Relaxed point defects in Ga4In2S5Se (Cc)

Each is one defect in a periodic cell, named by the atoms that it adds and removes. Nearby atoms may have rearranged, and its site needn't be the most stable one. Unless it was free, the lattice is the bulk crystal's, which may come from another functional.

One In vacancy (Ga24In11S30Se6, charge +1, atomic moments summing to 1.3 μB), loosely relaxed in r2SCAN+rVV10:
71
Lattice="11.097 0 -0.0008 5.5485 9.6264 -0.0004 -0.0235 0 15.9709" pbc="T T T"
S 1.801 1.036 1.504
Se 11.173 4.224 1.491
Se 5.63 7.334 1.506
S 9.27 1.193 1.634
S 9.318 7.618 1.611
S 7.267 4.268 1.655
S 12.825 7.567 1.668
S 3.665 4.142 2.291
Se 5.244 1.258 2.377
Ga 7.418 2.161 2.522
Ga 12.973 5.44 2.507
Ga 7.456 8.673 2.508
Ga 11.274 2.059 2.661
Ga 5.53 5.3 2.844
In 9.222 5.403 2.792
Ga 11.058 8.542 2.849
In 14.838 8.589 2.791
Ga 11.175 2.138 5.148
In 7.503 8.545 5.126
In 7.42 2.153 5.226
In 12.982 5.317 5.211
Ga 5.655 5.365 5.315
Ga 11.098 8.444 5.321
Ga 9.26 5.358 5.391
Ga 14.859 8.545 5.381
S 9.429 1.039 6.306
S 11.047 4.172 6.312
S 1.79 1.117 6.448
S 7.426 4.365 6.433
S 5.546 7.443 6.368
S 12.993 7.567 6.391
S 5.64 0.891 6.508
S 3.844 4.359 6.509
S 9.361 7.41 6.469
Ga 3.766 2.119 6.81
S 3.696 2.037 9.419
Se 11.108 2.235 9.431
Se 5.609 5.438 9.445
Se 11.134 8.615 9.44
S 7.26 2.192 9.521
S 9.242 5.228 9.543
S 12.779 5.394 9.528
S 14.795 8.437 9.528
S 7.245 8.586 9.531
Ga 1.817 1.034 10.501
Ga 5.546 1.108 10.647
Ga 7.412 4.249 10.568
Ga 12.964 7.457 10.555
In 9.162 1.036 10.728
In 3.622 4.299 10.696
Ga 11.048 4.337 10.705
Ga 5.502 7.547 10.7
In 9.163 7.454 10.735
In 1.838 1.072 13.13
Ga 5.488 1.098 13.154
In 7.373 4.265 13.166
Ga 11.05 4.301 13.183
Ga 5.497 7.516 13.181
In 12.918 7.481 13.156
Ga 9.183 1.059 13.328
Ga 3.641 4.257 13.307
Ga 9.191 7.483 13.327
S 7.312 2.008 14.322
S 3.777 2.176 14.318
S 10.972 2.223 14.252
S 12.889 5.225 14.316
S 5.404 5.434 14.255
S 9.322 5.388 14.337
S 7.329 8.453 14.305
S 14.863 8.593 14.336
S 10.965 8.665 14.261

One In vacancy (Ga24In11S30Se6, charge +3), relaxed in r2SCAN+rVV10:
71
Lattice="11.097 0 -0.0008 5.5485 9.6264 -0.0004 -0.0235 0 15.9709" pbc="T T T"
Ga 7.698 2.157 1.09
S 7.409 4.393 1.305
Se 5.491 7.166 1.331
Ga 7.465 8.421 1.309
S 9.658 1.031 1.382
Se 11.388 3.999 1.421
S 9.548 7.579 1.448
S 3.733 4.094 1.603
S 12.822 7.412 1.587
Ga 13.164 5.245 2.541
Ga 5.487 4.996 2.595
In 9.405 5.275 2.569
Se 6.043 1.349 2.669
In 14.772 8.53 2.678
S 1.926 0.507 2.842
Ga 11.161 2.076 2.88
Ga 11.232 8.47 2.882
Ga 5.536 5.255 5.041
In 7.139 1.99 5.052
In 7.362 8.828 5.062
Ga 9.202 5.313 5.158
In 12.924 5.312 5.152
Ga 10.956 2.288 5.316
Ga 11.036 8.401 5.322
Ga 14.692 8.543 5.256
S 5.507 7.432 6.009
S 7.342 4.248 6.093
S 9.163 1.047 6.202
S 9.123 7.429 6.173
S 10.906 4.326 6.386
S 12.917 7.557 6.406
S 5.443 0.849 6.511
S 3.818 4.383 6.491
S 1.587 1.2 6.566
Ga 3.632 2.172 6.907
S 3.667 2.087 9.511
S 7.241 2.241 9.605
Se 11.074 2.289 9.569
Se 5.611 5.51 9.596
S 12.768 5.451 9.604
S 7.244 8.624 9.627
Se 11.095 8.654 9.571
S 9.218 5.313 9.706
S 14.811 8.492 9.69
Ga 1.797 1.066 10.58
Ga 5.542 1.163 10.734
Ga 7.402 4.274 10.684
Ga 12.953 7.499 10.651
In 3.593 4.359 10.794
Ga 11.049 4.412 10.808
In 9.116 1.1 10.851
In 9.124 7.532 10.91
Ga 5.532 7.62 10.854
In 1.871 1.154 13.217
In 12.931 7.498 13.249
Ga 5.447 1.127 13.275
In 7.398 4.326 13.297
Ga 11.085 4.37 13.272
Ga 3.629 4.307 13.409
Ga 5.503 7.563 13.36
Ga 9.226 1.078 13.457
Ga 9.217 7.542 13.525
S 11.001 2.274 14.336
S 12.897 5.271 14.441
S 5.417 5.46 14.354
S 11.01 8.722 14.396
S 3.788 2.229 14.456
S 9.353 5.424 14.467
S 14.856 8.628 14.469
S 7.355 2.034 14.578
S 7.362 8.562 14.599

One In vacancy (Ga24In11S30Se6, charge -1), relaxed in r2SCAN+rVV10:
71
Lattice="11.097 0 -0.0008 5.5485 9.6264 -0.0004 -0.0235 0 15.9709" pbc="T T T"
Se 5.572 7.426 1.434
Se 11.132 4.261 1.457
S 1.674 1.082 1.566
S 9.051 1.223 1.631
S 7.273 4.232 1.63
S 9.308 7.671 1.614
S 12.739 7.668 1.63
S 3.67 4.368 1.764
Ga 12.978 5.477 2.509
Ga 7.387 8.673 2.467
Se 4.986 1.41 2.639
Ga 11.057 2.086 2.606
Ga 5.485 5.336 2.681
Ga 7.366 2.27 2.846
In 9.202 5.421 2.786
In 14.761 8.62 2.79
Ga 11.022 8.556 2.944
Ga 4.119 1.953 4.967
Ga 11.189 2.119 5.071
Ga 5.712 5.343 5.134
In 13.017 5.345 5.095
In 7.505 8.438 5.062
In 7.662 2.146 5.41
Ga 9.316 5.35 5.402
Ga 11.231 8.419 5.39
Ga 14.892 8.523 5.4
S 2.116 1.212 5.916
S 3.965 4.038 5.985
S 11.111 4.144 6.288
S 5.568 7.363 6.344
S 5.64 0.928 6.385
S 9.627 0.958 6.454
S 7.452 4.444 6.459
S 9.408 7.414 6.463
S 13.08 7.506 6.481
Se 11.142 2.216 9.509
Se 5.562 5.417 9.497
Se 11.128 8.631 9.5
S 3.677 2.014 9.624
S 7.232 2.174 9.608
S 9.238 5.218 9.631
S 12.785 5.378 9.623
S 14.784 8.432 9.633
S 7.229 8.6 9.618
Ga 7.38 4.246 10.62
Ga 12.934 7.451 10.628
Ga 1.843 1.036 10.655
Ga 5.492 1.11 10.762
In 9.166 1.053 10.793
In 3.612 4.246 10.817
Ga 11.051 4.315 10.78
Ga 5.501 7.521 10.769
In 9.16 7.465 10.787
Ga 5.48 1.087 13.245
In 7.339 4.259 13.228
In 12.892 7.473 13.233
In 1.803 1.062 13.269
Ga 11.039 4.292 13.263
Ga 5.491 7.491 13.253
Ga 9.165 1.068 13.396
Ga 3.626 4.259 13.423
Ga 9.179 7.485 13.388
S 7.299 2.01 14.404
S 3.768 2.166 14.429
S 10.932 2.23 14.363
S 12.862 5.228 14.409
S 5.4 5.431 14.36
S 9.295 5.385 14.387
S 7.317 8.422 14.397
S 14.851 8.592 14.384
S 10.946 8.654 14.354

One In vacancy (Ga24In11S30Se6, charge -3), relaxed in r2SCAN+rVV10:
71
Lattice="11.097 0 -0.0008 5.5485 9.6264 -0.0004 -0.0235 0 15.9709" pbc="T T T"
Se 11.193 4.2 1.548
Se 5.608 7.42 1.545
S 1.759 1.046 1.617
Se 5.681 0.992 1.559
S 9.271 1.226 1.619
S 7.295 4.236 1.633
S 3.752 4.393 1.617
S 12.843 7.471 1.633
S 9.267 7.588 1.599
Ga 13.023 5.384 2.619
Ga 7.449 8.586 2.619
In 3.724 2.142 2.818
Ga 11.069 2.051 2.778
Ga 5.61 5.284 2.781
In 9.164 5.355 2.824
Ga 11.071 8.544 2.773
In 14.753 8.682 2.828
Ga 7.467 2.169 3.29
In 12.993 5.359 5.212
In 7.418 8.563 5.24
Ga 11.014 2.07 5.275
Ga 5.653 5.273 5.272
Ga 11.08 8.63 5.262
Ga 3.77 2.089 5.418
Ga 9.162 5.326 5.429
Ga 14.785 8.69 5.432
S 5.508 0.998 6.313
S 11.03 4.205 6.307
S 5.451 7.403 6.306
S 1.828 1.197 6.372
S 3.833 4.226 6.38
S 7.386 4.389 6.415
S 9.37 7.443 6.397
S 12.914 7.615 6.357
S 9.379 1.05 6.452
Se 5.599 5.427 9.441
Se 11.144 8.644 9.445
Se 11.142 2.222 9.451
S 3.701 2.016 9.608
S 7.242 2.177 9.584
S 9.259 5.222 9.603
S 12.797 5.385 9.596
S 14.798 8.427 9.603
S 7.246 8.595 9.595
Ga 1.843 1.047 10.593
Ga 7.396 4.25 10.582
Ga 12.937 7.464 10.591
Ga 5.52 1.104 10.74
In 9.18 1.055 10.741
Ga 11.069 4.306 10.746
Ga 5.516 7.511 10.736
In 9.191 7.472 10.745
In 3.646 4.266 10.752
In 1.813 1.062 13.202
Ga 5.513 1.073 13.23
In 7.359 4.266 13.197
Ga 11.063 4.282 13.229
Ga 5.508 7.49 13.22
In 12.908 7.478 13.201
Ga 9.202 7.485 13.349
Ga 9.195 1.067 13.353
Ga 3.653 4.274 13.356
S 10.961 2.223 14.337
S 5.416 5.435 14.335
S 10.963 8.641 14.339
S 7.335 2.015 14.365
S 3.776 2.176 14.36
S 12.888 5.223 14.366
S 9.324 5.385 14.351
S 7.335 8.43 14.356
S 14.872 8.593 14.354

One In vacancy (Ga24In11S30Se6, charge +2, atomic moments summing to 0.6 μB), relaxed in r2SCAN+rVV10:
71
Lattice="11.097 0 -0.0008 5.5485 9.6264 -0.0004 -0.0235 0 15.9709" pbc="T T T"
Se 10.872 4.137 1.31
Ga 12.753 5.551 1.275
S 1.741 1.036 1.42
S 12.676 7.805 1.37
Se 5.541 7.301 1.494
S 9.196 7.625 1.519
S 9.166 1.217 1.615
S 7.029 4.264 1.637
Se 5.103 1.306 2.416
Ga 7.304 2.171 2.53
Ga 7.366 8.691 2.472
Ga 11.224 2.032 2.594
In 9.037 5.424 2.7
In 14.716 8.576 2.697
S 3.115 4.651 2.822
Ga 10.914 8.564 2.76
Ga 5.444 5.377 2.974
Ga 11.202 2.089 5.065
In 13.224 5.185 5.121
In 7.489 8.546 5.1
In 7.427 2.133 5.22
Ga 11.095 8.395 5.22
Ga 9.266 5.366 5.285
Ga 14.865 8.515 5.282
Ga 5.721 5.332 5.407
S 11.155 4.203 6.065
S 9.461 1.005 6.241
S 13.007 7.431 6.209
S 1.818 1.116 6.42
S 5.533 7.449 6.355
S 9.37 7.389 6.397
S 5.695 0.79 6.507
S 7.525 4.341 6.452
S 3.937 4.286 6.6
Ga 3.828 2.026 6.873
S 3.748 2.021 9.479
Se 11.168 2.254 9.506
Se 5.653 5.415 9.532
Se 11.201 8.593 9.506
S 7.314 2.177 9.557
S 9.325 5.208 9.633
S 12.838 5.382 9.591
S 14.833 8.418 9.6
S 7.282 8.577 9.561
Ga 1.868 1.013 10.549
Ga 7.478 4.223 10.62
Ga 13.016 7.427 10.632
Ga 5.603 1.097 10.693
In 9.215 1.029 10.773
In 3.655 4.294 10.786
Ga 11.138 4.344 10.806
Ga 5.553 7.543 10.757
In 9.199 7.456 10.772
In 1.902 1.057 13.175
Ga 5.551 1.111 13.199
In 7.425 4.238 13.212
Ga 5.555 7.521 13.231
Ga 11.083 4.302 13.312
In 12.966 7.501 13.251
Ga 9.225 1.064 13.372
Ga 3.724 4.248 13.427
Ga 9.215 7.497 13.354
S 11.034 2.205 14.302
S 5.483 5.436 14.318
S 10.988 8.677 14.296
S 7.365 2 14.393
S 3.835 2.162 14.398
S 9.345 5.41 14.389
S 7.372 8.454 14.368
S 14.925 8.604 14.391
S 12.976 5.25 14.57

One In vacancy (Ga24In11S30Se6, charge -2, atomic moments summing to 0.6 μB), loosely relaxed in r2SCAN+rVV10:
71
Lattice="11.097 0 -0.0008 5.5485 9.6264 -0.0004 -0.0235 0 15.9709" pbc="T T T"
Se 11.186 4.188 1.51
Se 5.645 7.401 1.514
S 1.735 1.044 1.61
Se 5.655 0.998 1.627
S 3.753 4.398 1.612
S 12.85 7.472 1.611
S 9.275 7.595 1.591
S 9.258 1.208 1.768
S 7.301 4.231 1.771
Ga 13.007 5.379 2.602
Ga 7.457 8.587 2.628
Ga 11.123 2.101 2.84
Ga 5.546 5.325 2.843
Ga 11.086 8.484 2.803
In 3.645 2.18 2.856
In 9.256 5.393 2.873
In 14.784 8.561 2.874
Ga 7.431 2.161 2.969
In 12.994 5.367 5.212
In 7.431 8.57 5.25
Ga 11.046 2.092 5.316
Ga 5.639 5.304 5.318
Ga 11.095 8.619 5.279
Ga 3.765 2.101 5.446
Ga 9.19 5.334 5.465
Ga 14.809 8.661 5.467
S 5.579 1.041 6.213
S 9.288 1.103 6.309
S 11.048 4.217 6.349
S 7.394 4.298 6.298
S 1.836 1.193 6.406
S 3.83 4.234 6.401
S 5.482 7.417 6.364
S 9.378 7.455 6.417
S 12.925 7.616 6.38
Se 11.132 2.219 9.457
Se 5.591 5.425 9.453
Se 11.142 8.646 9.452
S 3.696 2.014 9.594
S 7.238 2.175 9.563
S 9.25 5.223 9.594
S 12.793 5.383 9.598
S 14.794 8.427 9.59
S 7.244 8.592 9.596
Ga 1.841 1.045 10.584
Ga 7.394 4.241 10.57
Ga 12.938 7.463 10.583
In 9.165 1.049 10.733
Ga 5.516 1.113 10.728
Ga 11.056 4.309 10.738
Ga 5.508 7.517 10.73
In 9.189 7.468 10.748
In 3.637 4.255 10.754
In 1.809 1.061 13.19
Ga 5.512 1.081 13.215
In 7.361 4.262 13.179
Ga 11.058 4.288 13.22
Ga 5.511 7.494 13.211
In 12.906 7.477 13.19
Ga 9.185 1.063 13.337
Ga 9.199 7.483 13.349
Ga 3.649 4.267 13.355
S 10.953 2.224 14.316
S 5.418 5.432 14.318
S 9.317 5.38 14.349
S 10.962 8.648 14.325
S 14.87 8.591 14.345
S 7.334 2.017 14.365
S 3.772 2.168 14.357
S 12.885 5.224 14.359
S 7.335 8.433 14.352

One Ga vacancy (Ga23In12S30Se6, charge +1), relaxed in r2SCAN+rVV10:
71
Lattice="11.097 0 -0.0008 5.5485 9.6264 -0.0004 -0.0235 0 15.9709" pbc="T T T"
Se 5.628 7.411 1.411
S 9.26 1.174 1.522
Se 11.192 4.195 1.531
S 7.327 4.265 1.543
S 9.276 7.612 1.592
S 12.873 7.474 1.726
Se 5.395 1.181 1.919
S 1.936 1.155 2.033
S 3.766 4.124 2.06
Ga 7.491 2.211 2.614
Ga 13.022 5.338 2.566
Ga 7.423 8.554 2.627
Ga 5.63 5.338 2.738
Ga 11.062 8.535 2.725
Ga 11.038 2.074 2.758
In 9.205 5.388 2.785
In 14.861 8.628 2.785
In 3.656 2.104 3.982
Ga 11.023 2.095 5.21
In 7.471 2.174 5.221
Ga 5.634 5.374 5.196
In 7.38 8.505 5.217
Ga 11.08 8.563 5.235
In 12.989 5.314 5.27
Ga 9.232 5.372 5.399
Ga 14.845 8.596 5.398
S 5.311 1.099 5.909
S 1.939 1.279 5.932
S 3.893 4.021 5.898
S 11.021 4.186 6.301
S 12.925 7.606 6.268
S 7.39 4.42 6.418
S 5.443 7.381 6.404
S 9.387 7.459 6.384
S 9.366 1.014 6.462
Se 11.149 2.224 9.469
Se 5.584 5.422 9.485
Se 11.144 8.648 9.46
S 3.707 2.016 9.582
S 7.244 2.177 9.597
S 9.255 5.227 9.613
S 12.797 5.385 9.592
S 14.796 8.436 9.611
S 7.249 8.595 9.591
Ga 1.867 1.044 10.588
Ga 7.401 4.247 10.601
Ga 12.941 7.459 10.592
Ga 5.52 7.527 10.749
Ga 5.507 1.113 10.751
In 9.182 1.058 10.77
In 3.626 4.242 10.777
Ga 11.069 4.315 10.752
In 9.188 7.476 10.768
In 1.83 1.066 13.196
Ga 5.501 1.087 13.24
In 7.361 4.261 13.209
Ga 11.066 4.287 13.24
Ga 5.51 7.497 13.233
In 12.907 7.475 13.198
Ga 9.192 1.072 13.377
Ga 3.644 4.261 13.377
Ga 9.205 7.489 13.376
S 10.973 2.221 14.337
S 5.412 5.431 14.333
S 7.328 2.012 14.388
S 3.774 2.171 14.394
S 12.887 5.23 14.386
S 9.326 5.383 14.367
S 7.339 8.441 14.371
S 10.973 8.647 14.352
S 14.865 8.59 14.361

One Ga vacancy (Ga23In12S30Se6, charge +3), relaxed in r2SCAN+rVV10:
71
Lattice="11.097 0 -0.0008 5.5485 9.6264 -0.0004 -0.0235 0 15.9709" pbc="T T T"
Ga 11.097 1.982 0.976
S 1.925 0.793 1.305
Se 11.257 4.335 1.313
S 9.113 1.038 1.463
Se 5.523 7.206 1.517
S 12.849 7.444 1.765
Se 5.604 0.967 1.929
S 3.816 4.17 1.858
S 9.333 7.415 1.896
S 7.397 4.237 1.969
Ga 7.327 8.405 2.537
Ga 13.094 5.323 2.635
Ga 7.567 2.121 2.893
In 3.44 1.972 2.97
In 9.445 5.172 3.005
Ga 5.557 5.253 3.006
Ga 11.135 8.411 3.025
In 14.822 8.558 2.952
In 7.28 8.654 5.112
S 2.278 1.619 5.196
In 12.885 5.363 5.202
S 10.373 4.599 5.321
In 7.936 2.191 5.459
Ga 5.502 5.432 5.459
Ga 11.11 8.547 5.474
Ga 14.771 8.646 5.591
S 5.791 1.023 6.495
S 5.505 7.496 6.484
S 12.903 7.51 6.523
S 9.641 0.953 6.611
S 7.19 4.356 6.644
Ga 3.926 2.227 6.68
S 3.707 4.482 6.679
S 9.168 7.872 6.657
Ga 9.04 5.62 6.892
S 3.667 2.014 9.346
Se 11.121 2.257 9.368
S 9.269 5.278 9.395
Se 11.153 8.625 9.433
S 7.269 2.174 9.537
Se 5.576 5.469 9.454
S 12.776 5.403 9.551
S 14.785 8.444 9.563
S 7.213 8.605 9.556
Ga 1.808 1.065 10.483
Ga 7.389 4.26 10.481
Ga 5.509 1.117 10.628
Ga 12.96 7.473 10.583
In 9.201 1.05 10.726
In 3.62 4.251 10.668
Ga 11.098 4.298 10.691
In 9.17 7.52 10.718
Ga 5.475 7.557 10.736
In 1.882 1.034 13.124
Ga 5.475 1.09 13.138
In 7.402 4.283 13.092
Ga 11.036 4.335 13.231
Ga 5.482 7.491 13.191
In 12.909 7.483 13.175
Ga 9.154 1.006 13.347
Ga 3.663 4.228 13.275
Ga 9.201 7.459 13.325
S 5.43 5.396 14.227
S 7.304 2.036 14.27
S 3.777 2.168 14.328
S 12.909 5.202 14.294
S 7.331 8.425 14.298
S 10.948 8.661 14.266
S 10.977 2.168 14.373
S 9.303 5.381 14.359
S 14.861 8.567 14.371

One Ga vacancy (Ga23In12S30Se6, charge -1), relaxed in r2SCAN+rVV10:
71
Lattice="11.097 0 -0.0008 5.5485 9.6264 -0.0004 -0.0235 0 15.9709" pbc="T T T"
S 9.27 1.169 1.544
Se 11.193 4.205 1.481
Se 5.619 7.423 1.456
S 12.88 7.472 1.544
S 7.32 4.262 1.552
S 9.292 7.599 1.569
Se 5.404 1.137 1.939
S 3.743 4.152 2.04
S 1.93 1.154 2.057
Ga 7.481 2.201 2.618
Ga 12.986 5.405 2.624
Ga 7.459 8.546 2.634
Ga 11.128 8.458 2.75
Ga 11.04 2.118 2.766
Ga 5.612 5.326 2.755
In 9.231 5.382 2.79
In 14.776 8.596 2.793
In 3.691 2.164 3.991
Ga 11.032 2.131 5.213
In 7.464 2.167 5.208
Ga 5.607 5.368 5.204
In 12.936 5.404 5.206
In 7.416 8.505 5.216
Ga 11.14 8.493 5.208
Ga 9.249 5.368 5.404
Ga 14.799 8.574 5.409
S 5.324 1.053 5.897
S 1.942 1.283 5.933
S 3.847 4.069 5.929
S 9.366 1.018 6.449
S 11.015 4.193 6.354
S 7.383 4.416 6.415
S 5.452 7.398 6.391
S 9.397 7.45 6.419
S 12.942 7.628 6.434
Se 11.151 2.216 9.468
Se 5.584 5.419 9.477
Se 11.14 8.65 9.47
S 3.706 2.016 9.582
S 7.244 2.174 9.598
S 9.253 5.223 9.62
S 12.797 5.382 9.595
S 14.801 8.434 9.62
S 7.25 8.592 9.59
Ga 1.864 1.042 10.59
Ga 7.396 4.246 10.602
Ga 12.941 7.458 10.596
Ga 5.522 7.52 10.748
Ga 5.506 1.114 10.753
In 9.184 1.057 10.771
In 3.628 4.245 10.771
Ga 11.07 4.309 10.752
In 9.185 7.474 10.769
In 1.83 1.063 13.19
Ga 5.503 1.084 13.233
In 7.361 4.257 13.203
Ga 11.066 4.285 13.23
Ga 5.513 7.496 13.224
In 12.908 7.474 13.196
Ga 9.194 1.069 13.367
Ga 3.646 4.261 13.366
Ga 9.203 7.488 13.366
S 10.975 2.219 14.327
S 5.413 5.431 14.326
S 10.97 8.649 14.337
S 14.87 8.59 14.349
S 7.329 2.01 14.381
S 3.774 2.172 14.383
S 12.889 5.226 14.37
S 9.324 5.381 14.352
S 7.337 8.44 14.362

One Ga vacancy (Ga23In12S30Se6, charge -3), relaxed in r2SCAN+rVV10:
71
Lattice="11.097 0 -0.0008 5.5485 9.6264 -0.0004 -0.0235 0 15.9709" pbc="T T T"
Se 5.652 7.414 1.524
S 1.758 1.051 1.632
S 9.272 1.182 1.59
Se 11.218 4.181 1.554
S 3.791 4.35 1.65
S 7.325 4.275 1.624
S 12.866 7.475 1.6
S 9.304 7.614 1.615
Se 5.501 1.095 1.707
Ga 7.43 2.161 2.609
Ga 13.104 5.358 2.598
Ga 7.464 8.655 2.607
Ga 11.147 2.025 2.773
Ga 5.525 5.294 2.771
In 9.253 5.394 2.803
Ga 11.135 8.56 2.765
In 14.78 8.597 2.798
In 3.573 2.227 4.042
In 7.38 2.133 5.208
In 13.083 5.292 5.212
Ga 11.154 8.566 5.248
In 7.457 8.655 5.224
Ga 11.115 2.042 5.275
Ga 5.537 5.352 5.267
Ga 9.269 5.369 5.395
Ga 14.795 8.57 5.416
S 5.418 1.007 6.18
S 11.043 4.183 6.308
S 5.507 7.449 6.341
S 9.314 1.023 6.432
S 1.772 1.177 6.416
S 3.899 4.265 6.394
S 7.402 4.418 6.388
S 9.398 7.447 6.401
S 12.95 7.572 6.395
Se 11.14 2.21 9.436
Se 5.584 5.419 9.433
Se 11.141 8.642 9.437
S 3.698 2.007 9.583
S 7.237 2.174 9.58
S 9.246 5.221 9.595
S 12.787 5.381 9.581
S 14.794 8.428 9.609
S 7.245 8.585 9.575
Ga 1.845 1.035 10.573
Ga 7.384 4.252 10.581
Ga 12.931 7.456 10.585
Ga 5.507 1.102 10.733
In 9.179 1.058 10.746
In 3.63 4.252 10.738
Ga 11.059 4.298 10.727
Ga 5.52 7.505 10.727
In 9.187 7.472 10.742
In 1.809 1.056 13.19
Ga 5.501 1.074 13.224
In 7.351 4.258 13.194
Ga 11.058 4.277 13.212
Ga 5.51 7.485 13.211
In 12.899 7.471 13.196
Ga 3.648 4.266 13.349
Ga 9.201 7.488 13.349
Ga 9.185 1.068 13.352
S 10.959 2.22 14.323
S 5.409 5.431 14.328
S 9.319 5.381 14.339
S 10.962 8.644 14.339
S 14.868 8.587 14.338
S 7.323 2.009 14.372
S 3.766 2.17 14.354
S 12.882 5.216 14.356
S 7.332 8.427 14.351

One Ga vacancy (Ga23In12S30Se6, charge +2, atomic moments summing to 0.6 μB), loosely relaxed in r2SCAN+rVV10:
71
Lattice="11.097 0 -0.0008 5.5485 9.6264 -0.0004 -0.0235 0 15.9709" pbc="T T T"
Ga 11.099 2.004 1.007
Se 11.347 4.353 1.154
S 1.913 0.82 1.304
S 9.127 1.055 1.472
Se 5.502 7.236 1.49
S 12.844 7.488 1.686
S 3.846 4.177 1.818
S 7.357 4.229 1.812
S 9.325 7.482 1.753
Se 5.579 0.995 1.892
Ga 7.33 8.404 2.506
Ga 13.131 5.368 2.56
In 9.453 5.188 2.733
Ga 7.543 2.165 2.853
In 14.803 8.56 2.943
In 3.429 2.001 2.955
Ga 5.593 5.267 2.968
Ga 11.117 8.422 2.973
S 10.364 4.559 4.958
S 2.237 1.642 5.142
In 12.842 5.359 5.112
In 7.327 8.629 5.086
In 7.9 2.264 5.425
Ga 5.586 5.406 5.443
Ga 11.052 8.538 5.437
Ga 14.743 8.649 5.58
S 5.763 1.047 6.416
S 5.497 7.5 6.428
S 12.86 7.493 6.467
S 9.573 0.969 6.586
Ga 3.902 2.238 6.613
S 7.287 4.406 6.631
S 3.701 4.483 6.602
S 9.163 7.846 6.591
Ga 9.363 5.498 6.874
S 3.665 2.012 9.38
Se 11.103 2.252 9.436
Se 5.594 5.448 9.494
Se 11.13 8.613 9.452
S 7.261 2.182 9.603
S 12.756 5.393 9.619
S 14.787 8.434 9.602
S 7.223 8.583 9.607
S 9.227 5.234 9.707
Ga 1.807 1.054 10.509
Ga 7.346 4.234 10.65
Ga 12.94 7.479 10.608
Ga 5.508 1.099 10.664
In 3.621 4.247 10.701
In 9.187 1.041 10.769
Ga 11.078 4.285 10.789
Ga 5.479 7.534 10.771
In 9.172 7.519 10.814
In 1.888 1.029 13.152
Ga 5.473 1.074 13.188
In 7.355 4.251 13.228
Ga 5.491 7.478 13.233
In 12.898 7.494 13.2
Ga 3.67 4.224 13.31
Ga 11.051 4.316 13.283
Ga 9.157 0.997 13.387
Ga 9.206 7.476 13.399
S 12.928 5.216 14.316
S 5.393 5.407 14.322
S 10.958 8.661 14.346
S 7.304 1.983 14.357
S 3.776 2.164 14.373
S 10.986 2.153 14.395
S 9.307 5.373 14.404
S 7.324 8.43 14.356
S 14.861 8.554 14.399

One Ga vacancy (Ga23In12S30Se6, charge -2, atomic moments summing to 0.7 μB), relaxed in r2SCAN+rVV10:
71
Lattice="11.097 0 -0.0008 5.5485 9.6264 -0.0004 -0.0235 0 15.9709" pbc="T T T"
Se 11.209 4.193 1.516
Se 5.634 7.42 1.474
S 9.271 1.178 1.566
S 7.333 4.274 1.591
S 12.874 7.477 1.576
S 9.302 7.608 1.596
Se 5.452 1.121 1.836
S 1.853 1.099 1.867
S 3.774 4.232 1.909
Ga 7.459 2.183 2.616
Ga 13.039 5.389 2.619
Ga 7.455 8.586 2.625
Ga 11.089 2.072 2.774
Ga 5.586 5.328 2.769
In 9.252 5.392 2.801
Ga 11.135 8.512 2.764
In 14.784 8.599 2.797
In 3.671 2.165 4.056
Ga 11.067 2.095 5.246
In 7.445 2.154 5.213
Ga 5.591 5.385 5.234
In 12.995 5.37 5.21
Ga 11.161 8.528 5.236
In 7.427 8.563 5.223
Ga 9.263 5.37 5.403
Ga 14.8 8.576 5.421
S 5.393 1.033 6.049
S 3.879 4.149 6.103
S 1.867 1.236 6.16
S 11.03 4.194 6.342
S 7.397 4.422 6.408
S 5.472 7.43 6.395
S 9.403 7.452 6.411
S 12.956 7.603 6.434
S 9.352 1.02 6.457
Se 11.141 2.212 9.443
Se 5.577 5.417 9.447
Se 11.137 8.645 9.447
S 3.696 2.009 9.576
S 7.235 2.172 9.578
S 9.243 5.221 9.599
S 12.787 5.383 9.576
S 14.791 8.429 9.603
S 7.242 8.588 9.572
Ga 1.848 1.036 10.576
Ga 7.383 4.246 10.583
Ga 12.932 7.456 10.584
Ga 5.502 1.107 10.736
In 9.177 1.056 10.747
In 3.621 4.247 10.748
Ga 11.06 4.304 10.729
Ga 5.513 7.512 10.727
In 9.18 7.472 10.747
In 1.816 1.058 13.189
Ga 5.496 1.078 13.225
In 7.351 4.256 13.195
Ga 11.058 4.28 13.216
Ga 5.508 7.488 13.212
In 12.897 7.472 13.193
Ga 9.182 1.069 13.352
Ga 3.642 4.259 13.353
Ga 9.196 7.487 13.352
S 10.961 2.218 14.321
S 5.405 5.428 14.324
S 9.318 5.38 14.342
S 10.96 8.646 14.336
S 14.866 8.588 14.336
S 7.32 2.008 14.374
S 3.766 2.17 14.371
S 12.881 5.219 14.36
S 7.33 8.432 14.355
